Relaxed structures from a DFT study of La on Al's site in Al (Fm-3m)

They can include metastable forms and reference structures, such as a clean host or a free molecule. Learned potentials proposed many of the starting structures, and made any amorphous part.

A periodic cell (Al215La), relaxed in r2SCAN:
216
Lattice="0 11.9864 11.9864 11.9864 0 11.9864 11.9864 11.9864 0" pbc="T T T"
La 0 0 0
Al 2.118 2.118 0
Al 4.029 4.029 0
Al 5.993 5.993 0
Al 7.958 7.958 0
Al 9.869 9.869 0
Al 4.037 2.019 2.019
Al 2.019 4.037 2.019
Al 9.967 7.95 2.019
Al 7.95 9.967 2.019
Al 2.118 0 2.118
Al 0 2.118 2.118
Al 11.986 9.869 2.118
Al 9.869 11.986 2.118
Al 4.029 0 4.029
Al 2.019 2.019 4.037
Al 0 4.029 4.029
Al 4.005 4.005 4.005
Al 7.991 3.996 3.996
Al 5.993 5.993 3.994
Al 3.996 7.991 3.996
Al 7.981 7.981 4.005
Al 11.986 7.958 4.029
Al 9.967 9.967 4.037
Al 14.006 9.967 4.037
Al 7.958 11.986 4.029
Al 11.986 11.986 3.964
Al 9.967 14.006 4.037
Al 5.993 0 5.993
Al 5.993 3.994 5.993
Al 0 5.993 5.993
Al 3.994 5.993 5.993
Al 7.992 5.993 5.993
Al 11.986 5.993 5.993
Al 5.993 7.992 5.993
Al 9.987 7.986 6.003
Al 13.986 7.986 6.003
Al 7.986 9.987 6.003
Al 11.986 9.992 6.001
Al 15.987 9.987 6.003
Al 5.993 11.986 5.993
Al 9.992 11.986 6.001
Al 13.981 11.986 6.001
Al 7.986 13.986 6.003
Al 11.986 13.981 6.001
Al 15.987 13.986 6.003
Al 9.987 15.987 6.003
Al 13.986 15.987 6.003
Al 9.967 2.019 7.95
Al 2.019 9.967 7.95
Al 7.958 0 7.958
Al 3.996 3.996 7.991
Al 7.981 4.005 7.981
Al 11.986 4.029 7.958
Al 5.993 5.993 7.992
Al 9.987 6.003 7.986
Al 13.986 6.003 7.986
Al 0 7.958 7.958
Al 4.005 7.981 7.981
Al 7.991 7.991 7.991
Al 11.986 7.994 7.994
Al 15.982 7.991 7.991
Al 6.003 9.987 7.986
Al 9.989 9.989 7.996
Al 13.983 9.989 7.996
Al 17.97 9.987 7.986
Al 4.029 11.986 7.958
Al 7.994 11.986 7.994
Al 11.986 11.986 7.996
Al 15.979 11.986 7.994
Al 6.003 13.986 7.986
Al 9.989 13.983 7.996
Al 13.983 13.983 7.996
Al 17.97 13.986 7.986
Al 7.991 15.982 7.991
Al 11.986 15.979 7.994
Al 9.987 17.97 7.986
Al 13.986 17.97 7.986
Al 9.869 0 9.869
Al 11.986 2.118 9.869
Al 0 9.869 9.869
Al 2.118 11.986 9.869
Al 7.95 2.019 9.967
Al 9.967 4.037 9.967
Al 14.006 4.037 9.967
Al 7.986 6.003 9.987
Al 11.986 6.001 9.992
Al 15.987 6.003 9.987
Al 2.019 7.95 9.967
Al 6.003 7.986 9.987
Al 9.989 7.996 9.989
Al 13.983 7.996 9.989
Al 17.97 7.986 9.987
Al 4.037 9.967 9.967
Al 7.996 9.989 9.989
Al 11.986 9.992 9.992
Al 15.976 9.989 9.989
Al 19.936 9.967 9.967
Al 6.001 11.986 9.992
Al 9.992 11.986 9.992
Al 13.981 11.986 9.992
Al 17.972 11.986 9.992
Al 4.037 14.006 9.967
Al 7.996 13.983 9.989
Al 11.986 13.981 9.992
Al 15.976 13.983 9.989
Al 6.003 15.987 9.987
Al 9.989 15.976 9.989
Al 13.983 15.976 9.989
Al 17.97 15.987 9.987
Al 7.986 17.97 9.987
Al 11.986 17.972 9.992
Al 15.987 17.97 9.987
Al 9.967 19.936 9.967
Al 9.869 2.118 11.986
Al 7.958 4.029 11.986
Al 11.986 3.964 11.986
Al 5.993 5.993 11.986
Al 9.992 6.001 11.986
Al 13.981 6.001 11.986
Al 4.029 7.958 11.986
Al 7.994 7.994 11.986
Al 11.986 7.996 11.986
Al 15.979 7.994 11.986
Al 2.118 9.869 11.986
Al 6.001 9.992 11.986
Al 9.992 9.992 11.986
Al 13.981 9.992 11.986
Al 17.972 9.992 11.986
Al 3.964 11.986 11.986
Al 7.996 11.986 11.986
Al 11.986 11.986 11.986
Al 15.977 11.986 11.986
Al 20.008 11.986 11.986
Al 6.001 13.981 11.986
Al 9.992 13.981 11.986
Al 13.981 13.981 11.986
Al 17.972 13.981 11.986
Al 7.994 15.979 11.986
Al 11.986 15.977 11.986
Al 15.979 15.979 11.986
Al 9.992 17.972 11.986
Al 13.981 17.972 11.986
Al 11.986 20.008 11.986
Al 9.967 4.037 14.006
Al 7.986 6.003 13.986
Al 11.986 6.001 13.981
Al 15.987 6.003 13.986
Al 6.003 7.986 13.986
Al 9.989 7.996 13.983
Al 13.983 7.996 13.983
Al 17.97 7.986 13.986
Al 4.037 9.967 14.006
Al 7.996 9.989 13.983
Al 11.986 9.992 13.981
Al 15.976 9.989 13.983
Al 6.001 11.986 13.981
Al 9.992 11.986 13.981
Al 13.981 11.986 13.981
Al 17.972 11.986 13.981
Al 7.996 13.983 13.983
Al 11.986 13.981 13.981
Al 15.976 13.983 13.983
Al 19.936 14.006 14.006
Al 6.003 15.987 13.986
Al 9.989 15.976 13.983
Al 13.983 15.976 13.983
Al 17.97 15.987 13.986
Al 7.986 17.97 13.986
Al 11.986 17.972 13.981
Al 15.987 17.97 13.986
Al 14.006 19.936 14.006
Al 9.987 6.003 15.987
Al 13.986 6.003 15.987
Al 7.991 7.991 15.982
Al 11.986 7.994 15.979
Al 6.003 9.987 15.987
Al 9.989 9.989 15.976
Al 13.983 9.989 15.976
Al 17.97 9.987 15.987
Al 7.994 11.986 15.979
Al 11.986 11.986 15.977
Al 15.979 11.986 15.979
Al 6.003 13.986 15.987
Al 9.989 13.983 15.976
Al 13.983 13.983 15.976
Al 17.97 13.986 15.987
Al 11.986 15.979 15.979
Al 15.982 15.982 15.982
Al 19.967 15.992 15.992
Al 9.987 17.97 15.987
Al 13.986 17.97 15.987
Al 17.98 17.98 15.981
Al 15.992 19.967 15.992
Al 9.987 7.986 17.97
Al 13.986 7.986 17.97
Al 7.986 9.987 17.97
Al 11.986 9.992 17.972
Al 15.987 9.987 17.97
Al 9.992 11.986 17.972
Al 13.981 11.986 17.972
Al 7.986 13.986 17.97
Al 11.986 13.981 17.972
Al 15.987 13.986 17.97
Al 9.987 15.987 17.97
Al 13.986 15.987 17.97
Al 17.98 15.981 17.98
Al 15.981 17.98 17.98
Al 19.978 17.98 17.98
Al 17.98 19.978 17.98
Al 9.967 9.967 19.936
Al 14.006 14.006 19.936
Al 11.986 11.986 20.008
Al 15.992 15.992 19.967
Al 17.98 17.98 19.978
Al 19.967 19.967 19.967
